Relaxed structures: Pmn21 Ag3AsS4(010) on I-42m Ag2BaGeS4(100)

1 cell of Ag3AsS4(010) on 1 of Ag2BaGeS4(100), with [001] along [010]; the film is strained by +3.9% and +3.6% in the plane and −4.3% along its normal. The learned potential PET-MAD placed the film on the substrate, for up to three pairs of terminations. DFT then relaxed up to 6 Å on each side of the interface, with the rest of the substrate held and the rest of the film rigid, and the same atoms of each slab alone.

The interface (38 Ag, 8 As, 7 Ba, 7 Ge and 60 S atoms), relaxed in r2SCAN+rVV10:
120
Lattice="6.8125 0 0 0 8.0011 0 0 0 64" pbc="T T F"
S 1.235 2.613 7.277
S 5.571 5.387 7.278
Ge 6.81 4.001 8.467
Ag 3.254 2.575 8.675
Ag 3.553 5.416 8.676
Ba 0.004 7.997 8.709
S 5.453 2.768 9.804
S 1.356 5.232 9.803
S 2.095 1.252 10.778
S 4.718 6.751 10.778
Ge 3.406 0.001 12.049
Ag 6.772 1.869 12.003
Ag 0.035 6.132 12.005
Ba 3.408 4.003 12.093
S 4.7 1.251 13.348
S 2.113 6.75 13.348
S 1.293 2.75 14.167
S 5.519 5.252 14.167
Ba 0 0 15.461
Ag 3.406 2 15.461
Ge 0 4.001 15.461
Ag 3.406 6.001 15.461
S 5.519 2.75 16.754
S 1.293 5.252 16.754
S 2.113 1.251 17.574
S 4.7 6.75 17.574
Ge 3.406 0 18.867
Ag 0 2 18.867
Ba 3.406 4.001 18.867
Ag 0 6.001 18.867
S 4.7 1.251 20.16
S 2.113 6.75 20.16
S 1.293 2.75 20.98
S 5.519 5.252 20.98
Ba 0 0 22.273
Ag 3.406 2 22.273
Ge 0 4.001 22.273
Ag 3.406 6.001 22.273
S 5.519 2.75 23.567
S 1.293 5.252 23.567
S 2.113 1.251 24.386
S 4.7 6.75 24.386
Ge 3.422 0.013 25.698
Ag 6.779 1.559 25.676
Ba 3.413 3.982 25.651
Ag 0.019 6.396 25.659
S 4.697 1.245 27.018
S 2.111 6.75 26.971
S 1.401 2.657 27.839
S 5.46 5.282 27.847
Ge 6.801 3.923 29.015
Ag 3.341 5.462 29.077
Ba 0.051 7.973 29.137
Ag 3.267 2.605 29.501
S 5.63 2.624 30.322
S 1.227 5.22 30.3
S 2.901 7.117 31.965
S 2.745 2.61 32.208
Ag 0.294 2.552 32.554
Ag 0.637 6.445 32.695
S 5.769 0.492 33.165
As 3.576 0.798 33.194
Ag 3.435 4.92 33.241
S 6.032 4.639 33.623
S 2.765 0.654 35.235
Ag 0.214 0.703 35.383
S 2.32 4.65 35.584
As 0.116 4.666 35.629
Ag 3.735 2.678 36.427
Ag 3.738 6.62 36.41
S 6.221 6.486 36.647
S 6.222 2.848 36.654
S 2.816 2.484 38.819
S 2.816 6.845 38.819
Ag 0.331 6.565 39.049
Ag 0.341 2.77 39.054
As 3.55 0.664 39.837
S 5.748 0.667 39.762
Ag 3.465 4.665 40.072
S 6.081 4.665 40.289
S 2.675 0.667 41.848
Ag 0.054 0.669 42.066
As 0.146 4.665 42.301
S 2.342 4.666 42.377
Ag 3.741 2.567 43.086
Ag 3.742 6.768 43.081
S 6.222 2.848 43.323
S 6.221 6.486 43.316
S 2.816 2.484 45.488
S 2.816 6.845 45.488
Ag 0.341 2.77 45.723
Ag 0.331 6.565 45.718
S 5.748 0.667 46.431
As 3.55 0.664 46.505
Ag 3.465 4.665 46.741
S 6.081 4.665 46.958
S 2.675 0.667 48.517
Ag 0.054 0.669 48.735
As 0.146 4.665 48.97
S 2.342 4.666 49.045
Ag 3.741 2.567 49.754
Ag 3.742 6.768 49.75
S 6.222 2.848 49.992
S 6.221 6.486 49.985
S 2.816 2.484 52.157
S 2.816 6.845 52.157
Ag 0.341 2.77 52.392
Ag 0.331 6.565 52.387
S 5.755 0.665 53.045
As 3.558 0.663 53.158
Ag 3.523 4.661 53.52
S 6.128 4.666 53.642
S 2.691 0.668 55.178
Ag 0.022 0.683 55.397
As 0.149 4.676 55.7
S 2.357 4.659 55.85
Ag 3.975 2.69 55.895
Ag 3.962 6.628 55.888
S 6.267 2.869 56.722
S 6.262 6.489 56.708

The strained slab of Pmn21 Ag3AsS4(010) alone (24 Ag, 8 As and 32 S atoms), relaxed in r2SCAN+rVV10:
64
Lattice="6.8125 0 0 0 8.0011 0 0 0 38.4" pbc="T T F"
S 2.866 6.867 6.902
S 2.867 2.498 6.973
Ag 0.552 2.554 7.739
Ag 0.593 6.663 7.739
S 5.766 0.617 7.827
As 3.553 0.665 7.957
Ag 3.483 4.727 8.221
S 6.105 4.635 8.416
S 2.747 0.617 10.024
Ag 0.163 0.627 10.117
As 0.146 4.626 10.451
S 2.338 4.609 10.537
Ag 3.764 2.572 11.223
Ag 3.757 6.641 11.21
S 6.231 2.808 11.462
S 6.231 6.446 11.456
S 2.825 2.444 13.627
S 2.825 6.805 13.628
Ag 0.35 2.73 13.863
Ag 0.34 6.525 13.857
As 3.559 0.624 14.645
S 5.757 0.627 14.57
Ag 3.475 4.626 14.881
S 6.091 4.625 15.098
S 2.685 0.627 16.657
Ag 0.063 0.629 16.875
As 0.155 4.625 17.109
S 2.351 4.627 17.185
Ag 3.75 2.527 17.894
Ag 3.752 6.729 17.89
S 6.231 2.808 18.131
S 6.231 6.446 18.124
S 2.825 2.444 20.296
S 2.825 6.805 20.296
Ag 0.35 2.73 20.532
Ag 0.34 6.525 20.526
S 5.757 0.627 21.239
As 3.559 0.624 21.314
Ag 3.475 4.626 21.549
S 6.091 4.625 21.767
S 2.685 0.627 23.326
Ag 0.063 0.629 23.543
As 0.155 4.625 23.778
S 2.351 4.627 23.854
Ag 3.75 2.527 24.563
Ag 3.752 6.729 24.559
S 6.231 2.808 24.8
S 6.231 6.446 24.793
S 2.825 2.444 26.965
S 2.825 6.805 26.965
Ag 0.35 2.73 27.2
Ag 0.34 6.525 27.195
S 5.764 0.625 27.854
As 3.567 0.624 27.966
Ag 3.532 4.621 28.329
S 6.137 4.626 28.45
S 2.7 0.628 29.986
Ag 0.032 0.643 30.205
As 0.158 4.636 30.508
Ag 3.985 2.651 30.703
S 2.366 4.619 30.658
Ag 3.971 6.588 30.696
S 6.276 2.829 31.53
S 6.271 6.449 31.516
